Relaxed structures: amorphous Al31P27B26Si16 oxide

A learned potential made each cell by melting and quenching, and DFT then relaxed it at 0 K.

A cell of the glass, with its volume free (Al11B9O67P10Si6), relaxed in r2SCAN+rVV10:
103
Lattice="11.2007 0 0 0 11.2007 0 0 0 11.2007" pbc="T T T"
Al 1.866 4.599 0.117
O 5.229 9.757 0.236
O 8.065 10.85 0.321
O 3.455 5.215 0.356
B 9.312 7.717 0.438
O 7.498 2.289 0.48
O 8.128 7.036 0.546
P 6.459 3.377 0.6
O 1.108 6.498 0.874
Si 4.397 6.323 1.034
O 9.925 8.36 1.404
Al 7.516 0.829 1.509
O 3.325 7.51 1.47
O 3.05 1.988 1.552
O 1.366 3.817 1.623
P 5.126 10.148 1.768
O 5.901 0.246 1.921
P 1.872 7.337 1.951
O 1.333 8.744 1.967
O 0.846 0.229 2.119
O 6.156 3.541 2.087
O 3.667 10.419 2.057
P 2.186 2.845 2.449
O 5.114 5.983 2.401
O 5.674 8.96 2.531
Al 2.029 10.259 2.551
O 8.48 1.157 2.86
B 0.418 0.999 3.141
Al 9.929 8.648 3.145
Al 6.036 4.839 3.249
O 3.226 3.612 3.339
O 1.746 6.599 3.257
B 9.334 0.256 3.393
O 9.092 10.13 3.362
O 1.283 2.128 3.451
O 9.562 6.948 3.594
O 7.61 5.364 3.704
O 10.539 0.822 3.894
Al 5.94 8.619 4.287
O 0.023 8.813 4.347
O 2.054 10.232 4.308
P 8.334 6.522 4.373
O 7.461 7.757 4.473
O 5.09 4.436 4.682
P 3.644 4.025 4.815
O 5.775 10.186 4.865
Al 1.628 6.478 5.057
O 2.667 5.063 5.247
O 4.908 7.548 5.204
P 1.2 9.307 5.173
O 2.023 8.096 5.613
O 3.569 2.803 5.708
O 8.749 5.967 5.765
O 0.174 6.094 5.875
B 5.764 11.028 5.898
O 4.504 0.425 6.2
B 5.076 7.105 6.444
O 0.676 10.075 6.396
O 6.876 0.171 6.58
Si 10.056 6.274 6.744
Si 4.285 1.835 6.9
O 4.046 6.391 7.068
O 6.271 7.226 7.188
O 5.627 2.439 7.531
O 9.754 7.661 7.451
Al 6.977 1.359 7.805
B 0.808 9.867 7.781
O 11.019 1.275 7.868
O 8.579 2.081 7.888
O 3.101 1.905 8.028
O 10.072 5.171 7.971
B 4.336 5.469 8.028
O 1.081 3.699 8.057
B 6.423 6.504 8.328
O 2.087 9.68 8.26
O 3.444 4.527 8.381
P 9.863 1.72 8.629
Si 2.512 3.264 8.631
O 5.553 5.481 8.647
O 10.971 9.757 8.603
Al 9.679 8.661 8.828
Si 11.018 4.258 8.863
O 5.017 9.977 8.92
O 7.383 6.714 9.295
O 7.013 0.582 9.419
B 2.229 8.9 9.366
O 8.353 9.647 9.391
O 10.19 3.022 9.517
O 1.588 7.722 9.537
O 9.471 0.688 9.795
P 8.165 11.015 10.021
O 0.505 5.125 10.145
P 4.339 10.235 10.178
O 2.432 3.089 10.298
O 10.027 7.613 10.356
O 3.065 9.329 10.398
O 3.913 0.47 10.526
Al 0.443 6.917 10.47
Si 6.998 6.325 10.838
O 5.191 2.986 11.05
Al 3.712 2.064 11.118
O 7.033 4.696 11.194
O 5.51 6.857 11.18

A cell of the glass, with its volume free (Al11B10O64P9Si5), relaxed in r2SCAN+rVV10:
99
Lattice="10.9986 0 0 0 10.9986 0 0 0 10.9986" pbc="T T T"
Si 3.558 2.3 0.038
Al 9.885 10.897 0.073
O 3.769 3.858 0.182
B 7.593 4.52 0.194
O 5.392 9.648 0.281
B 0.868 7.619 0.479
O 0.49 6.309 0.811
O 0.396 0.153 0.966
O 2.464 1.78 1.046
O 7.582 7.75 1.071
O 8.027 3.854 1.223
O 0.691 8.717 1.244
O 8.842 10.101 1.179
O 5.704 5.685 1.397
O 0.645 3.863 1.54
Al 0.895 2.006 1.629
B 5.398 9.88 1.604
B 0.928 10.041 1.695
P 0.348 5.297 2.013
Si 7.921 9.097 1.975
O 4.285 10.297 2.283
O 6.535 9.765 2.392
O 9.929 5.409 2.527
Al 8.501 4.362 2.844
P 5.799 5.898 2.932
O 1.494 10.25 2.868
O 1.365 5.813 3.045
O 0.385 1.65 3.227
O 8.615 8.354 3.264
O 7.183 5.386 3.377
O 5.436 7.242 3.377
O 4.768 4.784 3.463
B 4.478 10.72 3.555
O 5.017 0.942 3.807
O 8.973 3.127 3.912
O 10.164 10.053 4.07
Al 0.613 0.1 4.186
O 10.726 7.606 4.383
P 9.653 8.673 4.354
Al 10.443 2.527 4.466
Al 1.298 6.859 4.472
O 4.124 9.921 4.633
O 2.421 8.131 4.846
Si 4.605 4.151 4.939
B 5.466 1.466 4.991
O 0.508 3.798 5.028
O 5.463 2.818 5.134
O 3.008 3.738 5.073
P 2.888 9.451 5.388
O 1.84 10.54 5.408
O 10.808 1.173 5.521
O 8.875 8.583 5.693
P 1.723 4.259 5.779
O 1.722 5.776 5.789
O 5.878 0.676 6.028
O 4.979 5.221 6.057
B 9.43 9.061 6.896
O 3.425 9.312 6.852
O 10.497 9.856 6.888
B 5.826 5.725 7.012
Al 10.859 0.517 7.119
O 1.753 3.688 7.187
O 5.519 7.011 7.429
O 3.839 1.271 7.493
Si 5.547 1.033 7.583
O 6.814 5.06 7.623
O 1.399 0.849 7.912
O 2.382 7.541 7.995
B 3.364 8.483 7.95
O 8.807 8.645 8.033
O 9.793 1.509 8.098
O 6.142 2.412 8.059
O 0.009 6.827 8.341
P 2.741 1 8.527
O 5.81 10.846 8.604
Al 7.011 3.722 8.664
Al 1.579 3.802 8.902
P 1.341 6.828 8.945
O 4.321 8.606 8.94
Si 5.335 7.315 9.002
O 8.66 3.413 9.158
B 9.405 8.902 9.228
P 9.774 2.404 9.325
O 1.91 5.445 9.317
O 2.677 2.361 9.425
O 0.087 3.179 9.496
O 3.097 10.865 9.452
O 10.055 9.999 9.604
O 6.794 7.628 9.718
O 4.645 6.141 9.796
Al 4.844 10.718 10.049
O 1.453 7.747 10.233
O 9.202 7.909 10.229
O 6.51 4.17 10.358
O 9.587 1.578 10.608
P 7.915 7.238 10.678
O 4.788 1.35 10.76
O 8.208 5.756 10.768
Al 5.014 4.984 10.991

A cell of the glass, with its volume free (Al11B9O67P10Si6), relaxed in r2SCAN+rVV10:
103
Lattice="11.4148 0 0 0 11.4148 0 0 0 11.4148" pbc="T T T"
P 5.752 0.249 0.002
O 6.993 10.7 0.119
Al 1.707 0.937 0.211
O 3.396 8.384 0.21
O 10.045 5.575 0.342
O 9.555 11.014 0.363
Al 3.689 6.745 0.584
O 2.133 10.767 0.691
Si 3.46 9.873 0.799
B 10.475 10.123 0.857
O 5.405 6.334 0.975
O 5.624 1.08 1.26
O 1.026 1.952 1.437
O 6.232 4.042 1.646
P 10.113 4.908 1.682
B 11.381 2.599 1.832
O 8.916 3.95 1.827
O 11.393 4.063 1.853
P 6.082 5.497 2.022
O 10.206 2 2.213
O 10.702 10.027 2.168
Al 6.196 2.366 2.296
B 8.977 2.589 2.262
O 3.077 6.396 2.28
O 3.984 9.881 2.313
O 7.338 6.199 2.506
O 7.854 1.993 2.611
O 10.031 6.005 2.758
O 8.843 8.785 2.916
B 9.667 9.861 3.079
Al 8.653 7.128 3.188
O 5.145 5.422 3.319
O 5.083 2.372 3.626
P 3.75 6.101 3.585
Al 3.07 10.38 3.682
O 3.196 0.709 3.879
O 1.573 9.565 3.959
O 9.547 10.77 4.075
O 4.222 7.42 4.288
O 0.211 7.28 4.364
O 2.997 5.24 4.537
P 4.141 1.658 4.595
O 9.962 4.212 4.635
Al 10.61 5.957 4.876
O 8.975 6.777 4.93
Si 0.959 8.533 5.021
O 9.854 1.776 5.084
O 3.978 9.719 5.094
Si 9.112 0.273 5.31
O 7.519 0.506 5.295
O 3.344 2.673 5.376
O 4.972 0.832 5.582
P 3.775 8.305 5.552
P 10.154 3.141 5.7
O 2.341 7.901 5.844
O 7.299 8.176 5.81
Al 3.301 4.273 6.047
B 8.293 7.326 6.003
O 0.201 3.195 6.213
O 0.137 9.227 6.19
Si 6.341 0.499 6.423
O 11.284 5.563 6.424
B 0.697 4.532 6.623
O 4.678 7.977 6.711
O 9.619 11.141 6.709
O 4.766 4.769 6.759
O 9.235 3.355 6.932
O 1.952 4.574 7.034
Al 6.216 8.808 7.04
O 6.142 10.486 7.109
O 8.688 6.886 7.291
Al 11.048 10.394 7.311
O 6.583 1.631 7.509
O 6.7 5.584 7.726
O 0.769 0.254 7.81
B 5.313 5.281 7.848
P 7.553 6.687 8.372
O 6.772 7.98 8.511
O 10.637 1.974 8.631
Si 9.582 3.228 8.574
O 1.699 2.337 8.806
P 0.572 1.286 8.9
O 10.845 9.658 8.893
Al 7.241 1.505 9.081
O 10.355 4.515 9.102
O 4.769 5.612 9.054
O 8.299 0.154 9.421
O 8.239 2.908 9.352
O 3.501 3.694 9.366
B 2.742 2.64 9.746
O 8.183 6.237 9.661
B 3.785 4.961 9.792
O 10.656 7.366 9.794
Al 9.86 5.842 10.043
P 10.387 8.821 10.034
O 5.928 1.164 10.226
O 0.518 0.717 10.304
O 8.852 9.092 10.271
Si 8.405 10.656 10.69
O 2.923 1.901 10.833
O 3.216 5.548 10.861
O 4.572 10.72 11.249
O 11.075 9.215 11.376

A cell of the glass, with its volume free (Al11B9O67P10Si6), relaxed in r2SCAN+rVV10:
103
Lattice="11.0422 0 0 0 11.0422 0 0 0 11.0422" pbc="T T T"
O 8.593 3.58 0.016
O 10.658 5.363 0.198
O 1.616 9.961 0.195
O 4.119 4.764 0.685
O 8.239 8.468 0.669
O 11.025 7.703 0.799
B 4.418 8.624 0.806
P 0.631 4.41 0.919
O 3.96 7.361 1.138
Si 6.232 10.498 1.062
Al 5.105 2.486 1.207
O 5.473 0.784 1.426
Al 0.707 9.217 1.423
O 5.52 9.112 1.461
O 10.807 3.331 1.564
Al 9.057 3.272 1.677
Si 4.497 5.962 1.684
O 10.255 10.083 1.679
O 6.158 5.959 1.819
Si 8.896 9.274 1.864
O 7.707 10.559 1.95
O 1.326 5.144 2.054
O 8.484 1.773 2.275
O 6.12 3.508 2.273
O 8.308 4.736 2.324
O 3.681 2.471 2.41
P 6.825 4.801 2.608
B 8.038 0.67 2.824
O 1.676 8.699 2.788
O 4.05 5.637 3.247
O 8.991 8.473 3.264
Al 1.04 4.656 3.742
P 3.063 2.323 3.756
O 1.743 3.041 3.888
B 2.368 8.68 3.898
O 2.824 0.778 4.047
O 7.893 0.325 4.118
O 6.617 5.122 4.101
O 6.253 8.805 4.151
O 10.533 5.123 4.316
O 3.373 7.773 4.252
O 5.914 1.499 4.629
O 2.026 5.73 4.644
P 3.429 6.26 4.553
O 8.516 3.428 4.745
Si 9.606 8.746 4.742
O 2.195 9.63 4.905
O 10.496 10.039 4.909
O 3.946 2.773 4.966
B 7.034 0.749 5.151
O 10.428 7.429 5.237
O 10.137 1.816 5.334
Si 7.58 4.623 5.343
B 8.913 2.284 5.368
P 2.585 10.997 5.417
B 5.055 2.087 5.478
P 6.779 9.091 5.472
O 8.554 5.899 5.608
P 10.146 5.918 5.596
O 8.299 8.912 5.74
O 4.188 5.915 5.804
Al 10.722 0.328 5.994
O 6.492 10.589 5.982
O 7.857 1.602 6.105
O 1.436 0.574 6.154
O 3.85 10.953 6.199
O 6.726 4.072 6.54
O 6.195 8.105 6.561
O 5.237 1.947 6.841
O 10.728 5.463 6.85
O 2.165 7.13 7.225
Al 6.878 2.514 7.377
Al 5.139 0.143 7.487
Al 3.477 6.088 7.55
O 10 0.038 7.552
P 5.748 8.169 8.087
O 10.744 8.862 8.179
O 5.235 9.571 8.237
B 9.975 9.934 8.227
O 6.759 0.726 8.296
O 4.778 7.063 8.291
Al 1.277 8.038 8.351
O 3.408 4.773 8.71
O 7.623 3.227 8.795
O 4.041 0.749 8.857
O 6.955 7.9 8.978
O 2.321 9.221 9.08
O 8.776 9.882 9.18
Si 7.645 0.062 9.465
O 0.953 6.845 9.702
B 3.909 1.575 9.758
O 9.505 7.025 9.903
Al 8.296 8.265 10.006
O 8.374 1.315 10.211
P 7.672 2.741 10.224
Al 3.211 4.256 10.302
B 2.546 9.502 10.361
O 6.696 10.386 10.548
P 10.817 6.823 10.631
O 3.766 2.465 10.673
O 6.272 2.649 10.798
O 1.58 3.919 10.91
O 3.855 9.361 10.885

A cell of the glass, with its volume free (Al11B10O66P9Si6), relaxed in r2SCAN+rVV10:
102
Lattice="11.0665 0 0 0 11.0665 0 0 0 11.0665" pbc="T T T"
O 1.38 1.695 0.032
O 1.778 5.305 0.112
P 8.952 6.863 0.131
O 5.364 1.309 0.194
Si 4.541 2.625 0.389
Al 6.809 0.422 0.458
O 6.341 9.778 0.646
O 8.246 5.653 0.764
O 10.728 3.979 0.994
O 8.981 8.046 1.089
O 2.622 10.886 1.108
P 2.117 1.272 1.32
O 5.368 3.707 1.341
O 3.315 2.2 1.458
Si 2.391 5.64 1.607
O 3.892 6.221 1.571
O 3.697 8.552 1.78
O 7.323 0.943 2.023
O 1.39 6.83 2.082
B 4.405 7.391 2.094
B 8.317 5.367 2.23
Si 2.639 9.649 2.198
B 10.432 4.119 2.346
O 1.09 9.147 2.335
O 7.615 4.091 2.377
B 0.696 7.86 2.522
O 1.287 1.286 2.557
O 2.187 4.422 2.59
P 6.128 3.928 2.656
O 9.642 5.185 2.707
O 7.728 6.539 2.946
O 5.492 7.477 2.881
Al 8.826 7.982 2.867
O 5.046 0.282 3.304
Si 6.43 1.102 3.305
O 10.957 3.34 3.324
O 10.588 7.605 3.269
O 5.639 5.137 3.378
O 8.557 9.656 3.352
O 9.737 0.889 3.575
O 5.98 2.67 3.557
B 6.287 6.513 3.615
O 2.997 10.245 3.658
Al 0.29 1.67 3.997
B 4.11 10.826 4.133
P 8.779 10.941 4.133
Al 1.489 4.276 4.195
B 10.639 6.587 4.416
O 7.425 0.535 4.509
O 0.578 5.751 4.569
O 0.609 0.099 5.046
O 3.116 4.52 5.018
O 6.476 6.673 4.966
O 9.624 6.945 5.229
O 1.142 2.725 5.274
O 9.317 10.48 5.537
O 4.269 10.906 5.503
O 4.54 8.398 5.624
P 10.834 10.411 6.031
Al 5.423 6.978 6.255
O 0.115 8.97 6.296
P 4.686 9.698 6.394
P 3.385 4.653 6.504
O 6.166 9.933 6.7
O 4.203 5.882 6.824
Al 9.939 7.66 6.79
Al 1.115 3.176 6.983
O 4.098 3.419 7.098
O 10.517 3.696 7.234
O 2.005 4.686 7.207
O 10.801 0.164 7.339
O 8.806 8.685 7.499
O 3.768 9.597 7.583
O 10.383 6.208 7.771
O 6.336 7.354 7.755
Al 7.174 8.967 7.765
O 8.676 1.05 8.075
P 10.123 4.789 8.214
B 9.973 0.791 8.273
O 1.826 2.277 8.414
O 4.344 0.973 8.597
Al 3.762 2.545 8.583
O 8.654 4.617 8.568
B 7.412 4.047 9.001
Al 3.59 10.582 9.016
O 7.268 2.713 9.075
B 7.945 1.516 9.195
O 6.456 4.923 9.306
O 6.636 9.527 9.318
O 10.654 1.248 9.36
Al 6.604 6.637 9.364
O 1.898 10.843 9.372
Si 1.2 1.181 9.519
O 10.978 4.455 9.477
O 8.282 7.117 9.874
O 3.925 3.292 10.154
O 7.952 0.795 10.302
O 4.309 9.585 10.259
P 5.732 9.107 10.482
O 5.723 7.569 10.585
Si 0.209 5.036 10.972
O 10.45 6.471 10.975

A cell of the glass, with its volume free (Al11B9O65P10Si5), relaxed in r2SCAN+rVV10:
100
Lattice="11.1389 0 0 0 11.1389 0 0 0 11.1389" pbc="T T T"
O 6.767 6.288 0.064
O 10.812 3.31 0.254
Al 4.284 8.504 0.313
O 3.582 6.897 0.414
O 2.073 4.767 0.725
Si 8.126 1.073 0.828
Al 1.341 2.994 0.797
O 8.529 10.696 0.825
O 6.536 1.307 0.902
Al 7.52 5.011 0.998
O 4.12 2.282 1.087
Al 8.601 9.031 1.211
O 6.288 3.903 1.433
Si 5.632 2.476 1.594
P 0.522 8.626 1.55
O 10.162 8.513 1.793
O 4.945 9.221 1.798
O 1.175 1.802 2.005
O 8.714 1.849 2.133
O 1.271 7.445 2.138
O 1.081 9.917 2.102
O 8.624 5.463 2.219
Al 1.694 5.708 2.287
O 7.323 8.535 2.314
O 0.143 5.005 2.598
Al 0.713 0.355 2.751
P 5.878 8.542 2.782
O 5.358 7.145 3.054
O 10.187 0.313 3.22
B 9.09 1.032 3.161
Si 9.821 5.21 3.245
O 3.076 5.402 3.245
O 5.58 2.221 3.264
O 3.265 1.845 3.935
Al 4.294 6.204 4.103
O 5.83 9.353 4.121
O 8.17 0.926 4.246
O 9.869 6.614 4.194
O 9.508 3.975 4.252
O 1.437 0.308 4.426
P 4.732 2.02 4.506
O 0.965 2.78 4.609
P 1.956 1.646 4.849
B 10.89 7.165 4.843
O 0.865 6.362 5.107
O 5.575 5.655 5.199
O 5.181 0.812 5.282
Al 10.524 3.088 5.281
O 10.918 8.485 5.269
O 4.651 3.22 5.436
O 3.286 7.044 5.391
B 6.269 8.899 5.374
O 6.908 7.672 5.459
O 9.196 10.247 5.606
P 8.756 0.614 5.651
B 6.547 6.385 5.676
O 9.914 1.547 5.906
P 2.13 6.288 6.005
O 2.423 4.819 6.188
O 2.456 1.823 6.276
P 10.242 9.309 6.421
O 6.12 9.626 6.458
Al 3.29 3.366 6.592
Al 5.982 0.175 6.74
O 7.654 0.786 6.655
O 7.458 5.804 6.662
O 10.574 3.984 6.813
O 9.312 8.292 7.101
O 1.689 6.918 7.331
O 11.128 10.09 7.255
B 7.089 4.692 7.474
O 8.134 3.783 7.643
Al 8.443 6.99 7.725
P 9.61 4.253 7.919
O 5.945 4.691 8.116
O 3.707 3.389 8.208
O 5.373 0.562 8.256
O 9.573 5.722 8.288
B 1.966 7.027 8.705
O 7.211 7.199 8.889
O 10.052 3.346 9.098
Si 4.932 3.823 9.103
O 1.886 8.278 9.163
B 5.102 1.266 9.352
O 2.26 5.916 9.432
O 5.745 2.519 9.579
O 4.181 0.877 10.266
O 4.398 4.715 10.332
P 6.977 7.54 10.367
O 5.732 8.409 10.443
B 1.891 8.828 10.424
P 9.558 3.216 10.614
O 8.868 1.838 10.675
O 2.318 2.27 10.702
O 8.549 4.3 10.837
Si 3.106 5.567 10.814
O 8.245 8.246 10.832
O 2.94 9.449 10.943
B 3.511 1.787 11.06
O 0.691 8.611 11.132
